Relaxed crystal structures

Nd2Tl (P63/mmc), relaxed in PBE:
{"group": "P6_3/mmc", "cell": {"a": 5.592, "c": 6.959}, "sites": [["Nd", "2a", 0, 0, 0], ["Nd", "2c", "1/3", "2/3", 0.25], ["Tl", "2d", "1/3", "2/3", 0.75]]}

NdTl (Pm-3m), relaxed in PBE:
{"group": "Pm-3m", "cell": {"a": 3.909}, "sites": [["Nd", "1a", 0, 0, 0], ["Tl", "1b", 0.5, 0.5, 0.5]]}

NdTl (P4/mmm), relaxed in PBE:
{"group": "P4/mmm", "cell": {"a": 3.689, "c": 4.371}, "sites": [["Nd", "1a", 0, 0, 0], ["Tl", "1d", 0.5, 0.5, 0.5]]}

Nd3Tl5 (Cmcm), relaxed in PBE:
{"group": "Cmcm", "cell": {"a": 10.36, "b": 8.378, "c": 10.743}, "sites": [["Nd", "4c", 0, 0.6198, 0.25], ["Nd", "8e", 0.2044, 0, 0], ["Tl", "4c", 0, 0.0061, 0.25], ["Tl", "8f", 0, 0.3052, 0.4588], ["Tl", "8g", 0.2181, 0.2905, 0.25]]}

NdTl (Cmcm), relaxed in PBE:
{"group": "Cmcm", "cell": {"a": 4.686, "b": 11.933, "c": 4.529}, "sites": [["Nd", "4c", 0, 0.136, 0.25], ["Tl", "4c", 0, 0.4106, 0.25]]}

Nd3Tl4 (R-3), relaxed in PBE:
{"group": "R-3", "cell": {"a": 14.644, "c": 6.697}, "sites": [["Nd", "18f", 0.0451, 0.2158, 0.2252], ["Tl", "18f", 0.2604, 0.2069, 0.2989], ["Tl", "3a", 0, 0, 0], ["Tl", "3b", 0, 0, 0.5]]}

NdTl (I41/amd), relaxed in PBE:
{"group": "I4_1/amd", "origin": 1, "cell": {"a": 4.666, "c": 11.01}, "sites": [["Nd", "4a", 0, 0, 0], ["Tl", "4b", 0, 0, 0.5]]}

Nd5Tl3 (I4/mcm), relaxed in PBE:
{"group": "I4/mcm", "cell": {"a": 12.633, "c": 6.296}, "sites": [["Nd", "4b", 0, 0.5, 0.25], ["Nd", "16k", 0.0849, 0.2187, 0], ["Tl", "4a", 0, 0, 0.25], ["Tl", "8h", 0.1611, 0.6611, 0]]}

Nd5Tl4 (P63/mcm), relaxed in PBE:
{"group": "P6_3/mcm", "cell": {"a": 9.689, "c": 6.832}, "sites": [["Nd", "4d", "1/3", "2/3", 0], ["Nd", "6g", 0.2898, 0, 0.25], ["Tl", "6g", 0.6281, 0, 0.25], ["Tl", "2b", 0, 0, 0]]}

NdTl2 (Imma), relaxed in PBE:
{"group": "Imma", "cell": {"a": 4.794, "b": 7.552, "c": 9.751}, "sites": [["Nd", "4e", 0, 0.25, 0.5604], ["Tl", "8h", 0, 0.0427, 0.1559]]}
